Relaxed structures: P63/mmc MnBi(10-10) on Fm-3m Al(111)

4 cells of MnBi(10-10) on 15 of Al(111), with [1-21-3] along [2-31]; the film is strained by +1.0% and −0.9% in the plane and −0.1% along its normal. The learned potential PET-MAD placed the film on the substrate, for up to three pairs of terminations. DFT then relaxed up to 6 Å on each side of the interface, with the rest of the substrate held and the rest of the film rigid, and the same atoms of each slab alone.

The interface (90 Al, 32 Bi and 32 Mn atoms), relaxed in r2SCAN+rVV10:
154
Lattice="-1.4063 7.3076 0 -14.0635 0 0 0 0 40.96" pbc="T T F"
Al -12.659 0.803 6.749
Al -9.846 0.803 6.749
Al -7.033 0.803 6.749
Al -4.221 0.803 6.749
Al -1.408 0.803 6.749
Al -14.065 3.239 6.749
Al -11.252 3.239 6.749
Al -8.44 3.239 6.749
Al -5.627 3.239 6.749
Al -2.814 3.239 6.749
Al -12.659 5.675 6.749
Al -9.846 5.675 6.749
Al -7.034 5.675 6.749
Al -4.221 5.675 6.749
Al -1.408 5.675 6.749
Al -14.062 1.62 9.068
Al -11.249 1.62 9.068
Al -8.437 1.62 9.068
Al -5.624 1.62 9.068
Al -2.811 1.62 9.068
Al -12.655 4.056 9.068
Al -9.843 4.056 9.068
Al -7.03 4.056 9.068
Al -4.217 4.056 9.068
Al -1.405 4.056 9.068
Al -14.062 6.492 9.068
Al -11.249 6.492 9.068
Al -8.437 6.492 9.068
Al -5.624 6.492 9.068
Al -2.811 6.492 9.068
Al -11.251 0 11.364
Al -8.438 0 11.364
Al -5.625 0 11.364
Al -2.813 0 11.364
Al 0 0 11.364
Al -12.657 2.436 11.364
Al -9.844 2.436 11.364
Al -7.032 2.436 11.364
Al -4.219 2.436 11.364
Al -1.406 2.436 11.364
Al -14.063 4.872 11.364
Al -11.251 4.872 11.364
Al -8.438 4.872 11.364
Al -5.625 4.872 11.364
Al -2.813 4.872 11.364
Al -12.657 0.812 13.661
Al -9.844 0.812 13.661
Al -7.032 0.812 13.661
Al -4.219 0.812 13.661
Al -1.406 0.812 13.661
Al -14.063 3.248 13.661
Al -11.251 3.248 13.661
Al -8.438 3.248 13.661
Al -5.625 3.248 13.661
Al -2.813 3.248 13.661
Al -12.657 5.684 13.661
Al -9.844 5.684 13.661
Al -7.032 5.684 13.661
Al -4.219 5.684 13.661
Al -1.406 5.684 13.661
Al -8.446 1.628 15.946
Al -14.102 6.518 15.946
Al -14.082 1.605 15.995
Al -11.263 1.624 15.986
Al -5.634 1.637 16.022
Al -2.862 1.665 15.955
Al -1.407 4.048 15.964
Al -12.651 4.053 15.969
Al -9.865 4.095 16.011
Al -7.088 4.071 15.981
Al -4.236 4.063 15.984
Al -11.303 6.463 15.96
Al -8.441 6.5 15.995
Al -5.634 6.51 15.968
Al -2.814 6.511 15.985
Al -14.043 4.934 18.144
Al -2.818 0.083 18.186
Al -9.775 2.517 18.193
Al -5.664 4.833 18.217
Al -2.812 4.85 18.231
Al -9.902 7.268 18.165
Al -11.275 0.018 18.267
Al -5.605 0.026 18.317
Al -12.65 2.415 18.271
Al -1.396 2.408 18.268
Al -7.018 2.458 18.288
Al -11.287 4.876 18.517
Al -8.397 4.927 18.519
Al -1.439 7.305 18.572
Al -4.197 2.454 18.658
Mn -11.251 6.679 20.511
Bi -4.578 5.967 20.613
Mn -8.33 3.292 20.665
Bi -14.804 4.009 20.676
Bi -7.345 0.683 20.759
Mn -13.58 1.486 20.85
Bi -10.831 2.036 20.811
Mn -4.578 1.06 21.171
Mn -7.255 5.665 21.195
Mn -3.388 3.524 21.278
Mn -2.006 6.386 21.448
Mn -12.199 4.377 21.477
Bi -1.993 1.346 22.589
Bi -5.951 3.322 22.553
Bi -9.711 5.077 22.567
Bi -13.518 6.754 22.568
Bi -6.58 6.93 23.842
Bi -9.044 1.422 23.893
Bi -12.931 3.134 23.923
Bi -2.738 4.998 23.898
Mn -2.635 0.012 25.104
Mn -11.575 0.892 25.095
Mn -6.506 1.879 25.082
Mn -1.414 2.733 25.107
Mn -10.367 3.678 25.098
Mn -5.299 4.609 25.093
Mn -14.239 5.473 25.106
Mn -9.142 6.437 25.09
Bi -14.152 0.469 26.334
Bi -3.956 2.295 26.334
Bi -7.823 4.122 26.334
Bi -11.691 5.949 26.334
Bi -7.12 0.469 27.569
Bi -10.988 2.295 27.569
Bi -14.855 4.122 27.569
Bi -4.659 5.949 27.569
Mn -9.669 0.012 28.804
Mn -4.571 0.925 28.804
Mn -13.537 1.839 28.804
Mn -8.439 2.752 28.804
Mn -3.341 3.666 28.804
Mn -12.306 4.579 28.804
Mn -7.208 5.493 28.804
Mn -2.11 6.406 28.804
Bi -2.022 1.382 30.039
Bi -5.89 3.209 30.039
Bi -9.757 5.036 30.039
Bi -13.624 6.863 30.039
Bi -9.054 1.382 31.274
Bi -12.921 3.209 31.274
Bi -2.725 5.036 31.274
Bi -6.593 6.863 31.274
Mn -2.637 0.012 32.509
Mn -11.603 0.925 32.509
Mn -6.505 1.839 32.509
Mn -1.407 2.752 32.509
Mn -10.372 3.666 32.509
Mn -5.274 4.579 32.509
Mn -14.24 5.493 32.509
Mn -9.142 6.406 32.509
Bi -14.152 0.469 33.744
Bi -3.956 2.295 33.744
Bi -7.823 4.122 33.744
Bi -11.691 5.949 33.744

The strained slab of P63/mmc MnBi(10-10) alone (32 Bi and 32 Mn atoms), relaxed in r2SCAN+rVV10:
64
Lattice="-1.4063 7.3076 0 -14.0635 0 0 0 0 26.88" pbc="T T F"
Bi -7.153 0.514 6.637
Bi -11.02 2.341 6.637
Bi -0.824 4.168 6.637
Bi -4.691 5.995 6.637
Mn -9.67 0.123 7.926
Mn -4.636 0.907 7.926
Mn -13.537 1.95 7.926
Mn -8.503 2.733 7.926
Mn -3.341 3.777 7.926
Mn -12.371 4.56 7.926
Mn -7.209 5.604 7.926
Mn -2.175 6.387 7.926
Bi -2.055 1.428 9.031
Bi -5.923 3.255 9.031
Bi -9.79 5.082 9.031
Bi -13.657 6.909 9.031
Bi -9.087 1.428 10.426
Bi -12.955 3.255 10.426
Bi -2.759 5.082 10.426
Bi -6.626 6.909 10.426
Mn -2.663 0.071 11.571
Mn -11.644 0.958 11.571
Mn -6.531 1.898 11.571
Mn -1.448 2.785 11.571
Mn -10.398 3.725 11.571
Mn -5.315 4.612 11.571
Mn -14.266 5.551 11.571
Mn -9.183 6.439 11.571
Bi -0.122 0.514 12.823
Bi -3.99 2.341 12.823
Bi -7.857 4.168 12.823
Bi -11.724 5.995 12.823
Bi -7.154 0.514 14.057
Bi -11.021 2.341 14.057
Bi -0.825 4.168 14.057
Bi -4.693 5.995 14.057
Mn -9.703 0.058 15.292
Mn -4.605 0.971 15.292
Mn -13.57 1.885 15.292
Mn -8.472 2.798 15.292
Mn -3.374 3.712 15.292
Mn -12.34 4.625 15.292
Mn -7.242 5.538 15.292
Mn -2.144 6.452 15.292
Bi -2.056 1.428 16.527
Bi -5.923 3.255 16.527
Bi -9.791 5.082 16.527
Bi -13.658 6.909 16.527
Bi -9.087 1.428 17.762
Bi -12.955 3.255 17.762
Bi -2.759 5.082 17.762
Bi -6.626 6.909 17.762
Mn -2.671 0.058 18.997
Mn -11.636 0.971 18.997
Mn -6.538 1.885 18.997
Mn -1.44 2.798 18.997
Mn -10.406 3.712 18.997
Mn -5.308 4.625 18.997
Mn -14.273 5.538 18.997
Mn -9.175 6.452 18.997
Bi -0.122 0.514 20.232
Bi -3.99 2.341 20.232
Bi -7.857 4.168 20.232
Bi -11.724 5.995 20.232
